Relaxed surfaces of Ca2MgN2 (P21/c)

Miller indices refer to the conventional cell with roughly a = 6.4 Å, b = 8.2 Å, c = 6.2 Å, beta = 98.3°. A slab's termination, or an adsorbate's site, needn't be the most stable one. Unless it was free, the lattice is the bulk crystal's, which may come from another functional.

A (100) slab (16 Ca, 8 Mg and 16 N atoms), relaxed in r2SCAN:
40
Lattice="6.1874 0 0 0 8.1434 0 0 0 26.6158" pbc="T T F"
Ca 4.26 5.138 7.685
Ca 1.166 7.077 7.685
N 0.07 5.373 8.796
N 3.163 6.842 8.796
N 0.284 0.657 8.877
N 3.378 3.414 8.877
Ca 2.575 1.226 9.036
Ca 5.669 2.846 9.036
Mg 2.065 4.929 9.44
Mg 5.159 7.286 9.44
Mg 0.293 0.904 10.995
Mg 3.386 3.168 10.995
Ca 5.952 5.118 11.205
Ca 2.858 7.097 11.205
N 2.29 1.314 11.534
N 5.384 2.757 11.534
N 2.15 4.844 11.618
N 5.244 7.371 11.618
Ca 4.28 1.097 12.855
Ca 1.186 2.974 12.855
Ca 3.408 5.169 13.761
Ca 0.314 7.046 13.761
N 5.537 0.773 14.998
N 2.444 3.299 14.998
N 5.397 5.386 15.082
N 2.303 6.829 15.082
Ca 1.735 1.046 15.411
Ca 4.829 3.026 15.411
Mg 1.207 4.976 15.621
Mg 4.301 7.24 15.621
Mg 5.622 0.857 17.176
Mg 2.528 3.215 17.176
Ca 5.112 5.298 17.579
Ca 2.019 6.917 17.579
N 1.216 4.729 17.739
N 4.31 7.486 17.739
N 1.43 1.302 17.82
N 4.524 2.77 17.82
Ca 3.427 1.066 18.931
Ca 0.333 3.006 18.931

A (12-1) slab (32 Ca, 16 Mg and 32 N atoms), relaxed in r2SCAN:
80
Lattice="8.2327 0 0 0.1301 12.4015 0 0 0 26.5495" pbc="T T F"
Ca 2.912 4.015 7.521
Ca 5.072 0.872 7.62
Ca 1.135 0.255 8.176
Mg 0.876 6.803 8.229
Mg 7.241 9.959 8.159
N 7.012 12.038 8.39
Ca 7.324 3.343 8.49
N 1.377 2.594 8.574
N 4.831 3.104 8.61
N 0.666 8.816 8.613
N 2.779 6.103 8.73
Ca 3.177 8.607 8.745
N 3.518 12.315 8.941
Ca 5.126 5.669 9.027
N 7.617 5.556 9.075
N 5.492 9.109 9.123
Mg 5.195 11.133 9.436
Mg 3.155 1.943 9.518
Ca 1.338 4.6 10.02
Ca 7.196 7.732 9.953
Ca 7.094 0.505 10.545
Ca 1.024 9.879 10.71
Mg 5.074 3.36 10.803
Mg 3.077 6.592 11.021
Ca 3.206 12.136 11.345
N 4.815 5.468 11.399
N 2.82 8.6 11.533
Ca 5.183 9.159 11.488
N 3.392 2.201 11.607
N 5.536 11.517 11.622
N 6.887 2.718 11.713
N 0.793 12.017 11.825
Ca 7.179 5.123 11.929
Ca 0.944 2.045 12.104
N 1.434 5.595 12.145
N 7.565 8.734 12.109
Mg 1.095 7.625 12.568
Mg 7.315 10.876 12.622
Ca 5.269 1.245 12.808
Ca 3.223 4.235 12.868
Ca 5.009 6.459 13.682
Ca 2.964 9.45 13.741
Mg 1.047 12.22 13.928
Mg 7.138 3.07 13.982
N 0.668 1.96 14.44
N 6.798 5.1 14.404
Ca 7.289 8.65 14.445
Ca 1.054 5.572 14.621
N 7.57 11.079 14.724
N 1.345 7.976 14.837
N 4.841 8.494 14.942
N 2.827 11.579 14.927
N 5.413 2.095 15.017
Ca 3.05 1.536 15.062
N 3.418 5.226 15.15
Ca 5.157 10.96 15.204
Mg 5.156 4.103 15.528
Mg 3.158 7.335 15.747
Ca 7.208 0.815 15.839
Ca 1.138 10.19 16.004
Ca 6.895 6.095 16.529
Ca 1.037 2.963 16.596
Mg 5.077 8.751 17.031
Mg 3.168 11.963 17.113
N 2.741 1.586 17.427
Ca 3.107 5.025 17.523
N 0.615 5.139 17.474
N 4.845 10.781 17.609
Ca 5.056 2.087 17.804
N 5.454 4.592 17.82
N 7.567 1.879 17.936
N 3.402 7.59 17.94
N 6.856 8.101 17.975
Ca 0.908 7.351 18.06
N 1.35 11.058 18.159
Mg 7.357 3.892 18.321
Mg 0.992 0.735 18.391
Ca 7.097 10.44 18.373
Ca 3.16 9.822 18.93
Ca 5.321 6.679 19.029
